Relaxed crystal structures

Cs3In2Bi2 (Immm), relaxed in r2SCAN+rVV10:
{"group": "Immm", "cell": {"a": 4.737, "b": 6.129, "c": 22.463}, "sites": [["Cs", "2a", 0, 0, 0], ["Cs", "4j", 0.5, 0, 0.1847], ["In", "4i", 0, 0, 0.4387], ["Bi", "4j", 0.5, 0, 0.364]]}

GdMgIn (P-62m), relaxed in r2SCAN+rVV10:
{"group": "P-62m", "cell": {"a": 7.546, "c": 4.676}, "sites": [["Gd", "3f", 0.4325, 0, 0], ["Mg", "3g", 0.7588, 0, 0.5], ["In", "1a", 0, 0, 0], ["In", "2d", "1/3", "2/3", 0.5]]}

Gd3Au2In3 (P-62m), relaxed in r2SCAN+rVV10:
{"group": "P-62m", "cell": {"a": 7.745, "c": 3.774}, "sites": [["Gd", "3f", 0.4113, 0, 0], ["Au", "2d", "1/3", "2/3", 0.5], ["In", "3g", 0.7693, 0, 0.5]]}

GdRuIn5 (P4/mmm), relaxed in r2SCAN+rVV10:
{"group": "P4/mmm", "cell": {"a": 4.61, "c": 7.49}, "sites": [["Gd", "1a", 0, 0, 0], ["Ru", "1b", 0, 0, 0.5], ["In", "1c", 0.5, 0.5, 0], ["In", "4i", 0, 0.5, 0.3036]]}

MnRh4In3 (P4/mmm), relaxed in r2SCAN+rVV10:
{"group": "P4/mmm", "cell": {"a": 4.462, "c": 6.32}, "sites": [["Mn", "1a", 0, 0, 0], ["Rh", "4i", 0, 0.5, 0.2471], ["In", "1b", 0, 0, 0.5], ["In", "1c", 0.5, 0.5, 0], ["In", "1d", 0.5, 0.5, 0.5]]}

Gd3Mg3In2Pb (P-62m), relaxed in r2SCAN+rVV10:
{"group": "P-62m", "cell": {"a": 7.681, "c": 4.594}, "sites": [["Gd", "3f", 0.4196, 0, 0], ["Mg", "3g", 0.7495, 0, 0.5], ["In", "2d", "1/3", "2/3", 0.5], ["Pb", "1a", 0, 0, 0]]}
